Relaxed point defects in MgHf3N (P-3m1)

Each is one defect in a periodic cell, named by the atoms that it adds and removes. Nearby atoms may have rearranged, and its site needn't be the most stable one. Unless it was free, the lattice is the bulk crystal's, which may come from another functional.

One interstitial He atom (HeHf42Mg14N14), relaxed in r2SCAN with the lattice free:
71
Lattice="6.4403 5.5775 0 1.6101 -8.3662 0 0 0 -20.3904" pbc="T T T"
Mg 3.22 -3.718 -19.081
Mg 4.868 -0.943 -19.104
Mg 3.189 1.833 -19.104
Mg 6.433 1.899 -19.104
Mg 1.601 -6.369 -19.03
Mg 6.325 -3.795 -19.03
Mg 1.734 -0.991 -19.03
Hf 6.444 -1.864 -16.56
Hf 1.604 0.929 -16.56
Hf 4.83 0.93 -16.556
Hf 6.442 3.724 -16.56
Hf 4.82 -4.66 -16.523
Hf 1.605 -4.633 -16.523
Hf 3.236 -1.863 -16.523
N 3.211 -5.583 -15.314
N 1.61 -2.778 -15.314
N 4.84 -2.794 -15.314
N 0 0 -15.333
N 3.219 0.001 -15.324
N 6.44 -0.001 -15.324
N 4.832 2.789 -15.324
Hf 1.607 -6.511 -14.023
Hf 3.22 -3.718 -14.01
Hf 6.445 -3.719 -14.023
Hf 1.608 -0.925 -14.023
Hf 4.835 -0.928 -14.023
Hf 3.219 1.854 -14.023
Hf 6.436 1.863 -14.023
Hf 6.439 -1.861 -11.453
Hf 1.609 0.932 -11.453
Hf 6.443 3.718 -11.453
Hf 1.61 -4.651 -11.443
Hf 4.834 -4.647 -11.443
Hf 3.217 -1.857 -11.443
Hf 4.83 0.93 -11.449
Hf 1.607 -6.507 -8.937
Hf 3.22 -3.718 -8.942
Hf 6.442 -3.721 -8.937
Hf 1.611 -0.927 -8.937
Hf 4.833 -0.932 -8.947
Hf 3.217 1.858 -8.947
Hf 6.441 1.863 -8.947
Hf 1.614 -4.652 -6.367
Hf 4.831 -4.643 -6.367
Hf 3.215 -1.861 -6.367
Hf 6.442 -1.864 -6.367
Hf 1.605 0.931 -6.367
Hf 4.83 0.93 -6.38
Hf 6.444 3.722 -6.367
N 3.219 -5.578 -5.066
N 1.611 -2.788 -5.066
N 4.831 -2.79 -5.066
N 0 0 -5.058
N 3.21 0.005 -5.077
N 6.441 -0.011 -5.077
N 4.84 2.795 -5.077
Hf 4.815 -0.926 -3.867
Hf 6.445 1.844 -3.867
Hf 3.231 1.871 -3.867
Hf 1.608 -6.513 -3.83
Hf 3.22 -3.718 -3.834
Hf 6.446 -3.717 -3.83
Hf 1.606 -0.925 -3.83
Mg 6.317 -1.798 -1.36
Mg 1.725 1.006 -1.36
Mg 6.449 3.581 -1.36
Mg 1.617 -4.687 -1.287
Mg 4.861 -4.622 -1.287
Mg 3.182 -1.845 -1.287
Mg 4.83 0.93 -1.31
He 0 0 0
